Relaxed surfaces of MgC2B2 (Pbcm)

Miller indices refer to the conventional cell with roughly a = 5.5 Å, b = 4.7 Å, c = 7.3 Å. A slab's termination, or an adsorbate's site, needn't be the most stable one. Unless it was free, the lattice is the bulk crystal's, which may come from another functional.

A (001) slab (16 B, 16 C and 8 Mg atoms), relaxed in r2SCAN:
40
Lattice="4.7441 0 0 0 5.4635 0 0 0 28.9697" pbc="T T F"
Mg 3.539 4.815 7.402
B 0.411 2.036 8.883
C 4.353 3.381 8.854
B 2.778 0.702 9.036
C 4.374 0.65 9.034
C 1.962 2.015 8.994
B 2.754 3.328 8.953
B 0.452 4.737 8.971
C 2.012 4.75 9.042
Mg 1.165 0.927 10.804
Mg 3.563 4.521 10.785
C 2.813 3.421 12.64
B 4.391 3.364 12.645
C 0.394 4.778 12.646
B 1.976 4.758 12.646
C 2.765 0.68 12.672
B 4.346 0.701 12.658
C 0.44 2.036 12.655
B 2.019 2.092 12.654
Mg 1.189 0.918 14.492
Mg 3.555 4.546 14.478
B 2.768 0.706 16.324
C 4.35 0.686 16.324
C 1.931 2.043 16.33
B 0.354 2.099 16.325
B 2.725 3.371 16.316
C 4.304 3.427 16.315
B 0.398 4.762 16.312
C 1.979 4.784 16.297
Mg 1.181 0.943 18.184
Mg 3.579 4.536 18.166
C 2.732 0.713 19.928
C 0.37 4.813 19.936
B 1.966 4.761 19.933
B 4.292 0.727 19.999
B 1.99 2.135 20.017
C 2.782 3.448 19.976
C 0.392 2.082 20.115
B 4.333 3.427 20.087
Mg 1.205 0.648 21.568

A (001) slab (16 B, 16 C and 8 Mg atoms), relaxed in r2SCAN with the first 20 atoms held:
40
Lattice="4.7441 0 0 0 5.4635 0 0 0 27.1385" pbc="T T F"
Mg 1.186 0.921 10.822
Mg 3.558 4.543 10.822
C 2.768 0.684 12.654
B 4.35 0.705 12.654
C 0.443 2.04 12.654
B 2.022 2.098 12.654
C 2.815 3.424 12.654
B 4.394 3.366 12.654
C 0.396 4.78 12.654
B 1.978 4.758 12.654
Mg 1.186 0.921 14.485
Mg 3.558 4.543 14.485
B 2.766 0.705 16.316
C 4.348 0.684 16.316
C 1.929 2.04 16.316
B 0.35 2.098 16.316
B 2.722 3.366 16.316
C 4.301 3.424 16.316
B 0.394 4.758 16.316
C 1.976 4.78 16.316
Mg 1.213 0.856 7.11
Mg 3.585 4.607 7.11
C 1.939 2.04 8.925
B 0.361 2.091 8.943
B 2.733 3.372 8.943
C 4.311 3.424 8.925
B 2.776 0.703 8.983
C 4.358 0.682 9.003
B 0.404 4.761 8.983
C 1.986 4.781 9.003
Mg 1.204 0.923 18.201
Mg 3.576 4.54 18.201
C 2.773 0.678 19.923
C 0.401 4.785 19.923
B 4.34 0.694 20.014
C 0.425 2.047 20.044
C 2.797 3.417 20.044
B 1.968 4.769 20.014
B 1.997 2.068 20.085
B 4.369 3.395 20.085

A (102) slab (32 B, 32 C and 16 Mg atoms), relaxed in r2SCAN:
80
Lattice="4.7441 0 0 0 13.155 0 0 0 25.7275" pbc="T T F"
C 2.829 3.443 7.489
B 4.133 4 7.53
C 4.288 10.021 7.489
B 2.983 10.578 7.53
Mg 3.381 1.449 7.836
B 2.092 4.828 7.847
Mg 3.735 8.026 7.836
B 0.281 11.405 7.847
C 0.537 4.806 7.905
C 1.835 11.383 7.905
C 2.875 6.038 8.487
C 4.241 12.615 8.487
B 4.459 5.961 8.56
B 2.657 12.538 8.56
Mg 1.238 2.963 8.925
Mg 1.134 9.54 8.925
B 0.337 0.513 9.337
B 2.035 7.091 9.337
C 1.913 0.515 9.387
C 0.459 7.092 9.387
C 4.295 1.558 10.246
C 2.821 8.136 10.246
B 2.717 1.594 10.25
B 4.399 8.172 10.25
Mg 3.551 5.799 10.731
Mg 3.565 12.377 10.731
B 0.302 2.73 11.036
C 1.882 2.683 11.025
C 0.49 9.26 11.025
B 2.07 9.307 11.036
B 2.681 3.83 11.692
C 4.261 3.879 11.707
B 4.435 10.407 11.692
C 2.855 10.457 11.707
Mg 1.161 0.721 11.86
Mg 1.211 7.299 11.86
C 1.939 5.027 12.434
C 0.433 11.605 12.434
B 0.359 4.988 12.453
B 2.013 11.566 12.453
B 2.731 6.127 13.274
C 4.311 6.089 13.294
C 2.805 12.666 13.294
B 4.385 12.705 13.274
Mg 3.583 3.817 13.867
Mg 3.533 10.395 13.867
C 0.483 0.659 14.021
B 2.063 0.708 14.035
C 1.889 7.237 14.021
B 0.309 7.286 14.035
B 4.442 1.809 14.692
C 2.862 1.855 14.703
B 2.675 8.386 14.692
C 4.254 8.433 14.703
Mg 1.179 5.317 14.996
Mg 1.193 11.894 14.996
B 2.027 2.944 15.477
C 0.449 2.98 15.482
B 0.345 9.521 15.477
C 1.923 9.558 15.482
C 2.831 4.024 16.341
C 4.285 10.601 16.341
B 4.408 4.025 16.39
B 2.709 10.603 16.39
Mg 3.506 1.575 16.802
Mg 3.61 8.153 16.802
C 0.503 5.078 17.24
B 2.087 5.155 17.167
B 0.285 11.733 17.167
C 1.869 11.655 17.24
C 2.909 6.31 17.823
C 4.207 12.888 17.823
Mg 1.363 3.09 17.892
B 4.464 6.288 17.881
Mg 1.009 9.667 17.892
B 2.653 12.866 17.881
B 0.611 0.538 18.197
C 1.915 1.095 18.239
B 1.761 7.115 18.197
C 0.457 7.673 18.239
